Relaxed point defects in TiTa3Si2 (Fmm2)

Each is one defect in a periodic cell, named by the atoms that it adds and removes. Nearby atoms may have rearranged, and its site needn't be the most stable one. Unless it was free, the lattice is the bulk crystal's, which may come from another functional.

One Ti vacancy (Si16Ta24Ti7), relaxed in r2SCAN:
47
Lattice="5.0153 0 -8.6807 -5.0153 0 -8.6807 -5.0153 8.7306 0" pbc="T T T"
Ta 0 0 -14.688
Ta -2.508 4.365 -14.572
Si -1.25 2.177 -13.784
Si -3.765 6.554 -13.784
Ti -2.478 0 -13.032
Ti 2.478 0 -13.032
Ta 0 1.397 -11.613
Ta -2.515 2.978 -11.602
Ta -2.5 5.752 -11.602
Ta -5.015 7.334 -11.613
Ta -2.517 0 -10.217
Ta 2.517 0 -10.217
Ta -5.015 4.322 -10.229
Ta 0 4.408 -10.229
Si -3.781 2.122 -9.405
Si -1.253 2.196 -9.443
Si 1.253 2.196 -9.443
Si -6.268 6.534 -9.443
Si -3.762 6.534 -9.443
Si -1.234 6.609 -9.405
Ti 0 0 -8.74
Ti -2.508 4.365 -8.728
Ta -2.492 1.391 -7.269
Ta 2.492 1.391 -7.269
Ta -5.015 3.012 -7.256
Ta 0 2.968 -7.273
Ta 0 5.719 -7.256
Ta -5.015 5.763 -7.273
Ta -7.507 7.34 -7.269
Ta -2.523 7.34 -7.269
Ta 0 0 -5.894
Ta -2.508 4.365 -5.891
Si -3.765 2.177 -5.103
Si -1.257 2.179 -5.09
Si 1.257 2.179 -5.09
Si -6.272 6.551 -5.09
Si -3.758 6.551 -5.09
Si -1.25 6.554 -5.103
Ti -5.015 4.359 -4.355
Ti 0 4.371 -4.355
Ta 0 1.395 -2.94
Ta -2.5 2.978 -2.921
Ta -2.515 5.752 -2.921
Ta -5.015 7.336 -2.94
Si -1.234 2.122 -0.724
Si -3.781 6.609 -0.724
Ti -2.508 4.365 -0.047

One Ta vacancy (Si16Ta23Ti8), relaxed in r2SCAN:
47
Lattice="5.0153 0 -8.6807 -5.0153 0 -8.6807 -5.0153 8.7306 0" pbc="T T T"
Ti 0 0 -17.228
Ta -2.508 4.365 -14.537
Si -1.228 2.104 -13.83
Si -3.787 6.626 -13.83
Ti 0 4.314 -13.05
Ti -5.015 4.417 -13.05
Ta 0 1.401 -11.59
Ta -2.497 2.977 -11.637
Ta -2.518 5.754 -11.637
Ta -5.015 7.33 -11.59
Ta -2.52 0 -10.236
Ta 2.52 0 -10.236
Ta -5.015 4.356 -10.244
Ta 0 4.375 -10.244
Si -3.763 2.175 -9.434
Si -1.255 2.189 -9.449
Si 1.255 2.189 -9.449
Si -6.271 6.542 -9.449
Si -3.76 6.542 -9.449
Si -1.252 6.556 -9.434
Ti 0 0 -8.705
Ti -2.508 4.365 -8.699
Ta -2.474 1.394 -7.291
Ta 2.474 1.394 -7.291
Ta -5.015 3.024 -7.297
Ta 0 2.97 -7.272
Ta 0 5.707 -7.297
Ta -5.015 5.761 -7.272
Ta -7.489 7.336 -7.291
Ta -2.542 7.336 -7.291
Ta 0 0 -5.865
Ta -2.508 4.365 -5.856
Si -3.787 2.104 -5.149
Si -1.254 2.193 -5.096
Si 1.254 2.193 -5.096
Si -6.269 6.537 -5.096
Si -3.761 6.537 -5.096
Si -1.228 6.626 -5.149
Ti -2.508 0 -4.382
Ti 2.508 0 -4.382
Ta -2.518 2.977 -2.957
Ta -2.497 5.754 -2.957
Ta 0 1.396 -2.936
Ta -5.015 7.335 -2.936
Si -1.252 2.175 -0.754
Si -3.763 6.556 -0.754
Ti -2.508 4.365 -0.018

One Si vacancy (Si15Ta24Ti8), relaxed in r2SCAN:
47
Lattice="5.0153 0 -8.6807 -5.0153 0 -8.6807 -5.0153 8.7306 0" pbc="T T T"
Ta 0.024 0.056 -14.561
Ta -2.515 4.365 -14.569
Si -1.223 2.182 -13.78
Si -3.765 6.571 -13.783
Ta 0.025 1.404 -11.662
Ta -2.51 2.968 -11.615
Ta -2.515 5.755 -11.616
Ta -5.02 7.352 -11.611
Ta 2.511 0.002 -10.243
Ta -5.012 4.372 -10.245
Ta -0.003 4.363 -10.243
Ta -7.526 8.724 -10.245
Si 1.254 2.183 -9.456
Si -3.762 2.183 -9.429
Si -1.254 2.165 -9.439
Si -6.269 6.548 -9.437
Si -3.761 6.549 -9.438
Si -1.254 6.548 -9.441
Ti -2.501 4.366 -8.691
Ti -5.013 8.727 -8.694
Ta 2.498 1.398 -7.277
Ta 0.009 2.967 -7.277
Ta -5.02 5.737 -7.276
Ta 0.005 5.752 -7.278
Ta -2.512 7.344 -7.278
Ta -7.518 7.358 -7.276
Ta -2.542 1.423 -7.226
Ta -4.981 2.943 -7.226
Ta 0.008 0 -5.888
Ta -2.532 4.309 -5.88
Si -1.284 2.183 -5.099
Si 1.254 2.183 -5.097
Si -6.269 6.548 -5.093
Si -3.758 6.525 -5.102
Si -1.254 6.548 -5.11
Ti -2.526 0.043 -4.375
Ti -4.997 4.323 -4.375
Ti 0.014 4.368 -4.369
Ti -2.521 8.727 -4.369
Ta -2.533 2.962 -2.982
Ta 0.002 1.397 -2.934
Ta -2.503 5.744 -2.93
Ta -5.008 7.34 -2.935
Si -1.254 2.201 -0.758
Si -3.762 6.547 -0.757
Ti -2.51 4.369 -0.013
Ti -5.022 8.73 -0.01
